Relaxed structures from a DFT study of interstitial H in amorphous Ga-Zn oxide (Ga:Zn = 1:5)

They can include metastable forms and reference structures, such as a clean host or a free molecule. Learned potentials proposed many of the starting structures, and made any amorphous part.

A periodic cell (Ga12HO78Zn60, charge -1), relaxed in HSE06:
151
Lattice="12.4148 0 0 0 12.4148 0 0 0 12.4148" pbc="T T T"
Zn 11.074 8.277 0.24
Ga 0.359 11.455 0.221
Zn 9.092 6.015 0.737
Zn 10.668 1.41 0.9
O 1.65 4.771 0.954
O 9.314 7.905 1.017
Zn 5.418 0.279 1.247
O 4.635 5.238 1.216
O 10.954 5.09 1.309
O 0.154 7.902 1.319
Zn 7.53 9.513 1.25
O 3.558 0.608 1.379
O 5.971 8.249 1.38
O 9.729 12.17 1.522
Zn 6.756 3.349 1.663
O 7.602 5.171 1.664
Zn 0.528 6.146 1.786
O 6.335 11.072 1.876
O 6.816 1.46 1.955
Zn 6.031 6.405 1.989
Ga 3.066 4.984 2.136
O 0.615 11.247 2.056
Zn 0.473 9.331 2.503
Zn 2.742 11.767 2.535
Zn 7.876 12.175 2.504
O 11.366 2.142 2.634
Ga 11.216 4.012 2.824
O 2.416 6.495 2.945
Zn 9.399 8.25 2.91
Zn 5.283 9.73 2.851
Zn 0.235 0.635 3.072
O 8.55 10.118 3.066
Zn 10.329 11.085 3.183
O 3.656 3.7 3.341
O 3.482 10.191 3.251
O 0.227 4.897 3.549
Zn 8.267 4.9 3.525
O 10.982 9.264 3.489
O 1.988 0.734 3.746
O 6.735 3.672 3.783
O 5.317 6.086 3.881
O 8.489 6.82 3.938
Zn 6.677 1.701 3.994
O 9.837 3.903 4.023
O 8.357 0.722 4.226
Zn 10.137 1.543 4.247
Ga 3.137 2.063 4.175
O 0.995 8.694 4.309
O 11.352 12.266 4.34
Ga 5.127 4.257 4.434
Zn 0.918 6.689 4.411
Zn 3.575 6.782 4.474
O 6.221 9.031 4.486
O 4.843 1.552 4.596
Zn 6.697 7.17 4.783
Zn 2.592 9.681 4.842
Zn 7.916 9.922 4.907
Ga 11.732 8.876 5.117
Zn 0.969 4.188 5.217
O 11.537 7.075 5.405
Zn 9.568 6.968 5.548
O 2.247 2.851 5.59
O 2.17 5.859 5.734
O 3.632 8.233 5.707
Zn 0.145 11.713 5.841
Zn 10.398 3.919 5.943
Zn 5.129 9.343 6.071
O 10.075 2.051 6.214
O 4.783 4.248 6.2
O 8.983 8.705 6.205
Zn 8.445 0.691 6.328
Zn 5.033 1.022 6.439
O 1.785 10.611 6.392
O 7.972 11.14 6.416
O 11.594 10.026 6.526
O 5.051 11.305 6.531
O 6.863 6.557 6.614
O 12.161 4.222 6.712
O 9.703 5.502 6.787
O 6.827 1.546 6.939
Zn 2.97 4.427 6.966
O 0.289 0.715 7.088
Zn 11.88 6.134 7.135
Zn 1.826 1.82 7.21
Zn 2.725 7.317 7.247
Zn 9.743 10.328 7.227
Zn 3.239 11.32 7.408
O 3.446 0.85 7.541
Zn 5.442 5.54 7.496
Ga 11.081 1.289 7.603
Zn 8.098 5.278 7.559
Zn 7.702 8.087 7.565
Ga 6.55 11.09 7.596
Zn 0.803 9.468 7.671
O 0.799 7.477 7.835
O 6.164 9.238 7.782
O 9.853 12.362 7.772
H 3.364 8.656 8.243
O 3.75 5.948 8.267
O 1.949 3.461 8.376
Zn 6.721 2.621 8.496
O 6.812 4.639 8.718
Zn 0.045 3.937 8.786
O 11.615 5.745 9.113
O 11.409 2.204 9.21
O 9.584 9.94 9.227
O 6.967 11.739 9.232
O 8.324 7.299 9.279
Zn 4.755 9.227 9.255
O 3.697 10.965 9.317
Zn 4.018 0.462 9.438
Zn 8.872 11.864 9.36
O 5.05 2.154 9.498
O 0.662 9.365 9.622
Zn 3.304 2.983 9.664
Ga 0.331 7.279 9.695
Zn 9.993 6.428 9.943
Zn 3.535 6.663 10.038
O 7.951 2.273 10.073
Zn 7.162 6.008 10.177
Zn 11.245 9.717 10.171
Zn 8.158 9.063 10.271
Zn 9.868 1.861 10.367
O 2.444 1.359 10.518
Zn 2.394 9.887 10.507
O 6.253 9.198 10.634
O 1.635 6.426 10.664
Zn 0.567 1.725 10.786
O 11.202 7.764 10.757
O 9.786 0.04 10.911
O 3.68 8.425 10.85
Zn 6.236 1.713 10.996
O 0.351 3.731 11.029
Zn 6.378 11.074 11.03
O 3.441 4.342 11.062
O 5.522 6.278 11.096
O 8.852 5.447 11.254
Zn 8.201 3.645 11.448
Ga 1.733 4.832 11.546
O 5.372 0.134 11.644
Ga 5.008 4.72 11.925
O 1.955 11.115 11.891
Zn 3.077 0.315 12.013
Zn 5.242 8.152 11.98
O 8.223 10.273 11.99
O 6.307 3.424 12.11
Zn 11.277 4.077 12.136
O 11.301 10.333 12.141
O 9.883 2.779 12.161
O 12.267 0.788 12.335
Ga 9.689 11.311 12.287

A periodic cell (Ga12HO78Zn60, charge +1), relaxed in r2SCAN:
151
Lattice="12.4148 0 0 0 12.4148 0 0 0 12.4148" pbc="T T T"
Zn 11.044 8.286 0.232
Ga 0.398 11.418 0.168
Zn 9.1 5.935 0.747
Zn 10.674 1.375 0.884
O 1.608 4.78 0.954
O 9.334 7.818 1.124
O 4.594 5.257 1.205
O 10.948 5.065 1.27
Zn 5.283 0.45 1.374
O 3.428 0.659 1.429
O 0.09 7.916 1.357
O 5.994 8.159 1.386
Zn 7.732 9.151 1.373
O 9.729 12.15 1.552
Zn 6.827 3.318 1.663
O 7.601 5.134 1.699
Zn 0.462 6.15 1.745
O 6.256 11.064 1.69
O 6.808 1.43 1.969
O 0.643 11.235 2.016
Ga 3.021 5.02 2.139
Zn 6.01 6.324 2.063
Zn 7.849 12.102 2.437
Zn 0.451 9.345 2.529
Zn 2.712 11.688 2.525
O 11.431 2.123 2.574
Ga 11.232 3.988 2.781
Zn 5.307 9.673 2.809
O 2.412 6.556 2.933
Zn 0.236 0.58 3.043
Zn 9.511 8.146 3.035
O 8.478 10.072 3.071
O 3.5 10.129 3.218
Zn 10.247 11.089 3.24
O 3.553 3.699 3.32
O 0.207 4.914 3.532
O 10.968 9.298 3.546
Zn 8.283 4.865 3.581
O 1.966 0.615 3.823
O 6.762 3.641 3.819
O 5.268 5.979 3.949
Zn 6.702 1.664 4.004
O 9.861 3.814 4.006
O 8.513 6.773 4.004
Ga 3.053 2.029 4.104
O 8.392 0.73 4.151
Zn 10.162 1.602 4.158
O 0.995 8.696 4.33
O 11.325 12.284 4.332
Ga 5.077 4.106 4.421
Zn 0.895 6.693 4.355
Zn 3.582 6.843 4.451
O 6.144 8.94 4.487
O 4.84 1.787 4.577
Zn 6.68 7.1 4.792
Zn 2.627 9.681 4.839
Zn 7.818 9.866 4.917
Zn 0.934 4.163 5.178
Ga 11.747 8.897 5.168
O 11.507 7.093 5.439
O 2.206 2.813 5.578
O 2.165 5.785 5.661
Zn 9.518 7.016 5.676
O 3.571 8.223 5.805
Zn 0.12 11.729 5.801
Zn 10.429 3.911 5.934
Zn 8.622 0.695 6.188
O 10.115 2.033 6.209
Zn 5.181 9.246 6.22
O 4.794 4.008 6.279
O 8.838 8.714 6.309
O 5 11.197 6.347
O 7.938 11.226 6.277
O 1.75 10.627 6.359
Zn 4.827 1.942 6.528
O 6.878 6.449 6.599
O 11.517 10.058 6.564
O 12.179 4.227 6.727
O 9.71 5.469 6.811
O 6.746 1.399 6.93
Zn 2.905 4.393 6.954
Zn 11.857 6.143 7.142
Zn 2.577 7.169 7.097
O 0.256 0.636 7.166
Zn 1.72 1.82 7.213
Zn 3.268 11.475 7.151
Ga 6.451 11.918 7.155
Zn 9.623 10.341 7.263
O 3.461 0.977 7.476
Zn 5.422 5.53 7.465
Zn 8.1 5.196 7.556
Ga 11.042 1.236 7.659
Zn 7.534 8.076 7.654
Zn 0.744 9.544 7.666
O 0.833 7.526 7.84
O 9.723 12.387 7.849
O 5.837 8.836 7.973
O 3.708 5.966 8.162
O 1.923 3.452 8.388
Zn 6.736 2.573 8.542
O 6.783 4.58 8.703
Zn 0.011 3.944 8.804
O 6.702 11.746 8.972
O 11.609 5.782 9.103
O 3.638 10.967 9.143
O 11.391 2.174 9.248
Zn 5.473 10.231 9.229
O 9.468 9.968 9.266
Zn 3.936 0.464 9.374
O 8.267 7.338 9.382
Zn 8.582 11.827 9.373
O 5.031 2.124 9.49
O 0.622 9.4 9.611
Zn 3.281 2.969 9.672
Ga 0.32 7.309 9.708
Zn 9.963 6.445 9.942
H 4.307 8.587 9.911
Zn 3.52 6.411 10.008
O 7.915 2.191 10.067
Zn 11.165 9.728 10.131
Zn 7.164 5.943 10.166
Zn 2.383 9.994 10.341
Zn 9.854 1.751 10.383
Zn 8.095 9.079 10.379
O 2.436 1.343 10.514
O 3.666 8.351 10.602
Zn 0.542 1.699 10.732
O 1.627 6.443 10.676
O 11.174 7.785 10.755
O 6.196 9.405 10.878
Zn 6.221 1.591 10.993
O 0.328 3.723 10.993
O 3.425 4.406 11.01
O 9.477 12.399 10.953
O 5.495 6.24 11.062
O 8.855 5.389 11.253
Zn 8.18 3.585 11.425
Ga 1.685 4.832 11.551
O 5.309 0.101 11.735
Ga 5.003 4.674 11.947
Zn 5.325 8.031 11.945
O 2.022 11.076 11.861
Zn 3.119 0.3 12.007
O 9.855 2.727 12.15
O 6.288 3.366 12.112
Zn 11.228 4.045 12.08
O 11.316 10.317 12.109
Zn 6.38 10.941 12.072
O 12.203 0.714 12.229
O 8.302 10.114 12.168
Ga 9.708 11.272 12.324

A periodic cell (Ga12HO78Zn60, charge +1), relaxed in HSE06:
151
Lattice="12.4148 0 0 0 12.4148 0 0 0 12.4148" pbc="T T T"
Zn 11.052 8.284 0.232
Ga 0.392 11.417 0.172
Zn 9.097 5.935 0.743
Zn 10.672 1.371 0.886
O 1.624 4.784 0.948
O 9.336 7.818 1.12
O 4.6 5.244 1.209
O 10.95 5.058 1.27
O 0.099 7.908 1.35
Zn 5.292 0.437 1.367
O 3.439 0.656 1.431
O 5.995 8.16 1.389
Zn 7.731 9.162 1.371
O 9.726 12.144 1.542
Zn 6.802 3.326 1.667
O 7.604 5.134 1.701
Zn 0.471 6.143 1.745
O 6.269 11.058 1.69
O 6.803 1.434 1.972
O 0.638 11.231 2.013
Ga 3.026 5.019 2.139
Zn 6.01 6.322 2.062
Zn 7.854 12.112 2.433
Zn 0.461 9.334 2.523
Zn 2.706 11.699 2.529
O 11.424 2.129 2.572
Ga 11.232 3.99 2.781
Zn 5.301 9.676 2.814
O 2.413 6.547 2.934
Zn 0.233 0.583 3.043
Zn 9.508 8.148 3.028
O 8.486 10.066 3.075
O 3.496 10.139 3.22
Zn 10.256 11.083 3.232
O 3.558 3.705 3.322
O 0.202 4.918 3.528
O 10.972 9.293 3.539
Zn 8.286 4.865 3.575
O 1.965 0.64 3.806
O 6.753 3.649 3.815
Zn 6.701 1.676 3.994
O 9.867 3.822 4.005
O 5.272 5.982 3.952
O 8.513 6.774 4.008
Ga 3.056 2.038 4.102
O 8.388 0.734 4.153
Zn 10.161 1.599 4.162
O 0.991 8.694 4.328
O 11.327 12.283 4.327
Ga 5.076 4.111 4.423
Zn 0.896 6.694 4.363
Zn 3.583 6.84 4.451
O 6.146 8.944 4.493
O 4.836 1.786 4.572
Zn 6.684 7.106 4.795
Zn 2.621 9.677 4.84
Zn 7.82 9.865 4.92
Zn 0.937 4.169 5.175
Ga 11.746 8.895 5.157
O 11.506 7.1 5.443
O 2.207 2.819 5.57
O 2.165 5.785 5.661
Zn 9.521 7.012 5.677
O 3.569 8.223 5.801
Zn 0.11 11.73 5.814
Zn 10.428 3.914 5.936
Zn 8.617 0.699 6.191
O 10.112 2.037 6.211
Zn 5.176 9.25 6.222
O 4.792 4.001 6.275
O 8.837 8.71 6.306
O 7.943 11.228 6.279
O 1.75 10.628 6.362
O 5.002 11.202 6.36
Zn 4.827 1.923 6.516
O 6.866 6.451 6.602
O 11.518 10.052 6.551
O 12.18 4.231 6.72
O 9.709 5.467 6.813
O 6.742 1.39 6.938
Zn 2.906 4.391 6.952
Zn 11.86 6.143 7.143
Zn 2.584 7.163 7.095
O 0.247 0.652 7.159
Zn 1.722 1.826 7.203
Zn 3.269 11.472 7.16
Ga 6.46 11.909 7.16
Zn 9.625 10.335 7.26
O 3.454 0.976 7.475
Zn 8.09 5.21 7.54
Zn 5.423 5.506 7.47
Ga 11.038 1.244 7.657
Zn 7.53 8.075 7.653
Zn 0.737 9.539 7.66
O 0.839 7.526 7.843
O 9.728 12.392 7.844
O 5.844 8.851 7.97
O 3.712 5.968 8.163
O 1.925 3.452 8.387
Zn 6.736 2.567 8.553
O 6.792 4.576 8.701
Zn 0.01 3.944 8.8
O 6.713 11.737 8.97
O 11.611 5.786 9.104
O 11.385 2.179 9.243
Zn 5.471 10.235 9.23
O 3.635 10.966 9.151
O 9.47 9.963 9.263
Zn 3.92 0.469 9.368
O 8.264 7.335 9.381
Zn 8.596 11.822 9.364
O 5.026 2.124 9.487
O 0.62 9.396 9.604
Zn 3.275 2.967 9.684
Ga 0.322 7.306 9.704
Zn 9.964 6.452 9.946
H 4.307 8.591 9.937
Zn 3.518 6.412 10.008
O 7.915 2.19 10.073
Zn 11.169 9.723 10.137
Zn 7.165 5.939 10.165
Zn 2.375 9.992 10.348
Zn 9.853 1.747 10.385
Zn 8.089 9.079 10.374
O 2.441 1.341 10.523
O 3.663 8.347 10.615
Zn 0.548 1.702 10.747
O 1.624 6.438 10.672
O 11.182 7.783 10.753
O 6.188 9.402 10.882
O 9.486 12.393 10.948
Zn 6.206 1.604 10.994
O 0.336 3.722 11.003
O 3.428 4.411 11.013
O 5.499 6.239 11.07
O 8.853 5.385 11.25
Zn 8.184 3.578 11.429
Ga 1.689 4.835 11.55
O 5.314 0.101 11.736
Ga 5.002 4.678 11.947
O 2.011 11.077 11.864
Zn 3.12 0.29 12.017
Zn 5.318 8.031 11.952
O 9.86 2.724 12.147
O 6.286 3.375 12.113
Zn 11.23 4.039 12.084
O 11.312 10.32 12.109
Zn 6.377 10.938 12.069
O 12.202 0.71 12.233
O 8.302 10.116 12.161
Ga 9.705 11.27 12.317

A periodic cell (Ga12HO78Zn60, charge +1), relaxed in r2SCAN:
151
Lattice="12.4148 0 0 0 12.4148 0 0 0 12.4148" pbc="T T T"
Zn 11.047 8.257 0.213
Ga 0.404 11.417 0.168
Zn 9.096 5.913 0.713
Zn 10.669 1.371 0.868
O 1.618 4.778 0.904
O 9.332 7.797 1.099
O 4.6 5.238 1.178
O 10.945 5.051 1.256
O 0.091 7.888 1.335
O 5.977 8.175 1.292
Zn 7.739 9.116 1.325
Zn 5.276 0.454 1.351
O 3.422 0.638 1.413
O 9.731 12.142 1.546
Zn 6.793 3.329 1.628
O 7.586 5.144 1.666
Zn 0.453 6.116 1.708
O 6.253 11.064 1.662
O 6.814 1.429 1.916
Zn 5.991 6.344 2.012
O 0.637 11.215 2.016
Ga 3.023 5 2.104
Zn 7.846 12.083 2.414
Zn 0.446 9.321 2.501
Zn 2.708 11.673 2.517
O 11.4 2.102 2.578
Zn 5.301 9.651 2.735
Ga 11.214 3.967 2.772
O 2.425 6.532 2.914
Zn 0.223 0.574 3.038
Zn 9.5 8.121 3.012
O 8.484 10.049 3.023
O 3.505 10.108 3.198
Zn 10.256 11.061 3.216
O 3.555 3.681 3.291
O 0.212 4.88 3.498
Zn 8.263 4.854 3.537
O 10.963 9.266 3.526
O 1.961 0.604 3.803
O 6.754 3.618 3.778
Zn 6.691 1.641 3.942
O 5.282 5.958 3.928
O 9.838 3.816 3.988
O 8.484 6.757 3.984
O 8.354 0.684 4.145
Ga 3.046 2.02 4.085
Zn 10.124 1.56 4.168
Zn 0.903 6.656 4.311
O 0.995 8.658 4.297
O 11.309 12.262 4.316
Ga 5.075 4.071 4.407
Zn 3.59 6.803 4.44
O 6.166 8.925 4.409
O 4.841 1.774 4.544
Zn 6.664 7.079 4.801
Zn 2.607 9.65 4.803
Zn 7.853 9.835 4.87
Ga 11.752 8.856 5.143
Zn 0.91 4.143 5.163
O 11.517 7.048 5.399
O 2.195 2.806 5.548
O 2.171 5.757 5.639
Zn 9.535 6.98 5.623
O 3.587 8.202 5.796
Zn 0.106 11.704 5.776
Zn 10.382 3.893 5.919
Zn 5.125 9.34 6.028
Zn 8.494 0.665 6.211
O 10.025 2.022 6.19
O 8.881 8.683 6.244
O 4.941 11.288 6.226
O 4.811 3.955 6.261
O 1.731 10.599 6.313
O 7.95 11.148 6.287
Zn 4.89 1.712 6.485
O 11.532 10.021 6.536
O 12.142 4.197 6.7
O 6.794 6.544 6.663
O 9.673 5.46 6.788
Zn 2.93 4.341 6.911
O 6.717 1.183 7.047
O 0.234 0.657 7.093
Zn 11.851 6.118 7.113
Zn 2.563 7.125 7.072
Zn 3.228 11.468 7.12
Zn 1.712 1.817 7.189
Zn 9.657 10.31 7.209
Ga 6.423 11.515 7.265
O 3.426 0.961 7.472
Zn 8.062 5.243 7.545
Zn 5.407 5.432 7.465
Ga 11.025 1.254 7.6
Zn 7.555 8.144 7.613
Zn 0.757 9.524 7.648
O 0.821 7.505 7.801
O 6.103 9.412 7.762
O 9.761 12.351 7.782
O 3.72 5.984 8.152
O 1.924 3.449 8.359
Zn 6.731 2.496 8.53
O 6.785 4.531 8.683
Zn 0.014 3.929 8.78
O 11.598 5.772 9.072
O 3.569 10.92 9.07
O 6.844 11.787 9.1
O 11.381 2.169 9.206
O 9.512 9.952 9.235
O 8.234 7.343 9.327
Zn 4.895 9.456 9.263
Zn 3.917 0.401 9.355
Zn 8.801 11.845 9.368
O 5.023 2.06 9.48
Zn 3.291 2.94 9.637
O 0.621 9.358 9.59
H 6.531 11.03 9.628
Ga 0.313 7.29 9.676
Zn 9.949 6.436 9.906
Zn 3.537 6.584 9.964
O 7.922 2.169 10.072
Zn 7.154 5.926 10.14
Zn 11.193 9.708 10.132
Zn 8.136 9.076 10.347
Zn 9.867 1.792 10.374
Zn 2.374 9.903 10.392
O 2.434 1.316 10.487
O 3.751 8.445 10.525
O 1.643 6.452 10.634
Zn 0.554 1.691 10.732
O 11.16 7.76 10.736
O 6.251 9.494 10.744
O 9.591 0.005 10.978
Zn 6.196 1.61 11.006
O 0.345 3.719 10.959
O 3.437 4.367 10.975
O 5.499 6.267 11.029
O 8.836 5.397 11.212
Zn 8.181 3.586 11.404
Ga 1.72 4.835 11.495
O 5.301 0.087 11.714
Zn 5.254 8.116 11.841
Ga 4.994 4.7 11.898
O 2.017 11.064 11.853
Zn 3.119 0.286 11.987
O 9.868 2.746 12.142
O 6.284 3.387 12.076
Zn 11.272 4.034 12.076
O 8.316 10.108 12.138
O 11.332 10.297 12.107
Zn 6.367 10.926 12.072
O 12.23 0.725 12.249
Ga 9.727 11.254 12.331

A periodic cell (Ga12HO78Zn60, charge +1), relaxed in HSE06:
151
Lattice="12.4148 0 0 0 12.4148 0 0 0 12.4148" pbc="T T T"
Zn 11.062 8.249 0.214
Ga 0.4 11.426 0.191
Zn 9.096 5.916 0.689
Zn 10.656 1.383 0.86
O 1.643 4.762 0.904
O 9.334 7.8 1.083
O 10.946 5.046 1.247
O 4.614 5.232 1.167
Zn 5.292 0.472 1.347
O 0.106 7.874 1.328
O 5.984 8.211 1.295
Zn 7.751 9.145 1.326
O 3.438 0.652 1.415
O 9.727 12.148 1.542
Zn 6.766 3.36 1.611
O 7.59 5.16 1.653
Zn 0.477 6.102 1.706
O 6.274 11.085 1.672
O 6.821 1.463 1.912
Zn 5.999 6.372 1.975
O 0.633 11.216 2.029
Ga 3.045 4.996 2.096
Zn 7.853 12.12 2.422
Zn 0.458 9.31 2.489
Zn 2.704 11.713 2.537
O 11.373 2.112 2.578
Zn 5.302 9.689 2.742
Ga 11.202 3.973 2.768
O 2.422 6.515 2.905
Zn 0.217 0.6 3.046
Zn 9.509 8.123 2.992
O 8.504 10.045 3.024
O 3.51 10.149 3.223
Zn 10.277 11.057 3.193
O 3.615 3.696 3.29
O 0.199 4.88 3.492
Zn 8.262 4.872 3.517
O 10.974 9.261 3.511
O 1.956 0.668 3.779
O 6.723 3.662 3.767
Zn 6.68 1.698 3.924
O 5.289 6.062 3.874
O 9.83 3.838 3.982
O 8.485 6.774 3.977
Ga 3.08 2.05 4.085
O 8.327 0.7 4.16
Zn 10.108 1.55 4.176
Zn 0.888 6.65 4.312
O 0.989 8.648 4.287
O 11.306 12.263 4.309
Ga 5.088 4.214 4.394
Zn 3.569 6.828 4.436
O 6.169 8.985 4.431
O 4.828 1.623 4.515
Zn 6.676 7.132 4.788
Zn 2.587 9.646 4.8
Zn 7.887 9.835 4.87
Ga 11.747 8.848 5.125
Zn 0.908 4.149 5.162
O 11.508 7.051 5.4
O 2.208 2.826 5.532
O 2.149 5.778 5.631
Zn 9.533 6.964 5.621
O 3.582 8.223 5.804
Zn 0.086 11.704 5.793
Zn 10.369 3.888 5.914
Zn 5.119 9.358 6.032
Zn 8.471 0.652 6.227
O 10.007 2.019 6.189
O 4.793 4.166 6.182
O 8.901 8.675 6.243
Zn 4.89 1.076 6.328
O 1.707 10.568 6.322
O 7.972 11.118 6.312
O 4.948 11.328 6.343
O 11.53 10.009 6.515
O 6.804 6.589 6.648
O 12.132 4.193 6.685
O 9.654 5.446 6.787
Zn 2.962 4.32 6.87
O 0.224 0.682 7.069
O 6.716 1.103 7.079
Zn 11.846 6.107 7.111
Zn 2.552 7.114 7.071
Zn 1.728 1.821 7.159
Zn 9.679 10.299 7.219
Zn 3.16 11.365 7.234
Ga 6.488 11.389 7.361
O 3.369 0.869 7.482
Zn 8.019 5.229 7.49
Zn 5.389 5.514 7.458
Ga 11.021 1.264 7.59
Zn 7.582 8.147 7.615
Zn 0.716 9.49 7.649
O 0.805 7.492 7.809
O 6.102 9.409 7.776
O 9.78 12.347 7.781
O 3.717 6.042 8.18
O 1.941 3.454 8.332
Zn 6.657 2.488 8.484
O 6.756 4.54 8.652
Zn 0.022 3.918 8.762
O 11.594 5.761 9.073
O 3.569 10.897 9.132
O 11.373 2.178 9.19
O 9.535 9.944 9.245
O 6.891 11.726 9.169
O 8.23 7.354 9.335
Zn 4.901 9.457 9.313
Zn 3.887 0.405 9.366
Zn 8.852 11.838 9.379
O 5 2.049 9.482
Zn 3.28 2.944 9.635
O 0.628 9.342 9.594
Ga 0.306 7.269 9.678
H 6.593 10.976 9.711
Zn 9.944 6.436 9.899
O 7.906 2.18 10.03
Zn 3.522 6.59 9.993
Zn 7.148 5.918 10.111
Zn 11.212 9.7 10.156
Zn 9.848 1.808 10.35
Zn 8.155 9.072 10.368
Zn 2.36 9.876 10.442
O 2.431 1.321 10.502
O 3.752 8.44 10.57
O 1.625 6.448 10.655
O 11.162 7.75 10.736
Zn 0.555 1.694 10.756
O 6.265 9.497 10.764
O 9.626 0.021 10.983
Zn 6.196 1.614 10.982
O 0.351 3.716 10.964
O 3.437 4.38 10.968
O 5.516 6.27 11.041
O 8.831 5.39 11.193
Zn 8.171 3.579 11.374
Ga 1.722 4.827 11.498
O 5.311 0.098 11.722
Ga 4.996 4.703 11.883
Zn 5.26 8.115 11.855
O 2.005 11.071 11.872
Zn 3.119 0.286 12.003
O 9.861 2.751 12.122
O 6.281 3.395 12.06
Zn 11.263 4.035 12.064
O 8.326 10.13 12.136
O 11.334 10.304 12.12
Zn 6.373 10.942 12.084
O 12.232 0.729 12.27
Ga 9.736 11.266 12.33

A periodic cell (Ga12HO78Zn60, charge +1), relaxed in r2SCAN:
151
Lattice="12.4148 0 0 0 12.4148 0 0 0 12.4148" pbc="T T T"
Ga 0.393 11.429 0.248
Zn 11.029 8.268 0.271
Zn 9.068 6.018 0.757
Zn 10.726 1.439 0.902
O 1.618 4.746 0.962
O 9.247 7.923 1.026
O 4.611 5.227 1.245
Zn 5.347 0.276 1.299
O 10.919 5.082 1.319
O 0.107 7.875 1.345
Zn 7.531 9.506 1.258
O 3.496 0.61 1.419
O 5.916 8.273 1.388
O 9.762 12.21 1.525
Zn 6.719 3.39 1.675
O 7.558 5.213 1.691
Zn 0.45 6.102 1.746
O 6.79 1.486 1.924
O 6.311 11.099 1.941
Zn 5.985 6.426 2.013
O 0.602 11.212 2.092
Ga 3.026 4.973 2.155
Zn 7.907 12.288 2.28
Zn 0.454 9.296 2.527
Zn 2.692 11.728 2.555
O 11.299 2.115 2.695
Ga 11.149 3.995 2.848
Zn 5.196 9.674 2.77
Zn 9.346 8.253 2.939
O 2.405 6.505 2.95
O 8.551 10.131 2.984
Zn 0.209 0.628 3.089
Zn 10.334 11.044 3.159
O 3.424 10.129 3.25
O 3.627 3.694 3.369
O 0.199 4.849 3.547
Zn 8.204 4.924 3.548
O 10.944 9.22 3.532
O 1.952 0.681 3.795
O 6.699 3.652 3.787
O 5.304 6.129 3.925
Zn 6.633 1.667 3.972
O 8.446 6.859 3.995
O 9.773 3.945 4.057
O 8.248 0.549 4.237
Ga 3.113 2.03 4.169
Zn 10.08 1.43 4.255
O 0.977 8.627 4.332
O 11.321 12.22 4.342
Ga 5.101 4.278 4.443
Zn 0.872 6.62 4.352
Zn 3.543 6.817 4.479
O 6.214 9.141 4.477
Zn 7.514 10.649 4.519
O 4.818 1.502 4.59
Zn 6.665 7.262 4.815
Zn 2.559 9.64 4.851
Ga 11.722 8.825 5.146
Zn 0.912 4.111 5.208
O 11.509 7.021 5.449
Zn 9.565 6.8 5.544
O 2.221 2.804 5.606
O 2.146 5.77 5.681
O 3.577 8.213 5.84
Zn 0.137 11.689 5.804
H 8.51 9.018 5.864
Zn 10.377 3.862 5.953
Zn 5.091 9.35 6.052
O 10.046 1.988 6.185
O 4.788 4.213 6.224
Zn 8.43 0.667 6.383
Zn 5.015 1.063 6.45
O 1.754 10.574 6.386
O 7.975 11.015 6.367
O 9.044 8.526 6.502
O 11.558 10.006 6.538
O 5.079 11.313 6.479
O 6.852 6.548 6.624
O 12.137 4.181 6.731
Zn 2.968 4.312 6.914
O 9.67 5.418 6.856
O 6.815 1.488 6.987
O 0.267 0.652 7.102
Zn 2.553 7.104 7.127
Zn 1.781 1.782 7.234
Zn 11.855 6.096 7.168
Zn 9.779 10.367 7.318
Zn 3.229 11.348 7.299
O 3.434 0.847 7.542
Zn 5.404 5.554 7.496
Ga 11.063 1.257 7.605
Zn 8.048 5.177 7.575
Ga 6.548 11.076 7.582
Zn 0.745 9.487 7.69
Zn 7.557 7.976 7.768
O 6.077 9.213 7.809
O 9.785 12.356 7.79
O 0.805 7.49 7.85
O 3.737 6.068 8.242
O 1.954 3.451 8.374
Zn 6.695 2.59 8.534
O 6.743 4.622 8.747
Zn 0.045 3.916 8.802
O 11.626 5.745 9.126
O 11.403 2.187 9.199
O 3.652 10.873 9.197
O 6.942 11.672 9.247
O 9.589 9.952 9.281
Zn 3.986 0.39 9.437
O 8.306 7.291 9.411
Zn 4.925 9.367 9.391
Zn 8.829 11.878 9.421
O 5.029 2.085 9.516
O 0.661 9.352 9.636
Zn 3.298 2.939 9.661
Ga 0.329 7.276 9.734
Zn 9.996 6.391 9.978
O 7.926 2.226 10.103
Zn 3.543 6.602 10.06
Zn 7.153 5.946 10.242
Zn 11.252 9.716 10.207
Zn 9.863 1.873 10.358
Zn 8.228 9.054 10.378
O 2.422 1.31 10.498
Zn 2.381 9.895 10.495
O 1.648 6.435 10.7
O 3.724 8.447 10.673
Zn 0.543 1.7 10.779
O 11.188 7.755 10.786
O 6.328 9.209 10.763
O 9.879 0.037 10.882
Zn 6.195 1.695 11.042
O 0.325 3.718 11.011
O 3.425 4.33 11.041
O 5.483 6.271 11.11
Zn 6.465 11.103 11.152
O 8.86 5.4 11.287
Zn 8.189 3.602 11.485
Ga 1.714 4.812 11.55
O 5.34 0.105 11.681
Ga 4.973 4.704 11.949
O 1.996 11.083 11.916
Zn 3.048 0.342 12.038
Zn 5.223 8.119 11.971
O 8.241 10.353 12.038
O 6.285 3.418 12.119
Zn 11.251 4.097 12.121
O 9.887 2.76 12.164
O 11.325 10.314 12.172
Ga 9.753 11.345 12.289
O 12.315 0.776 12.372
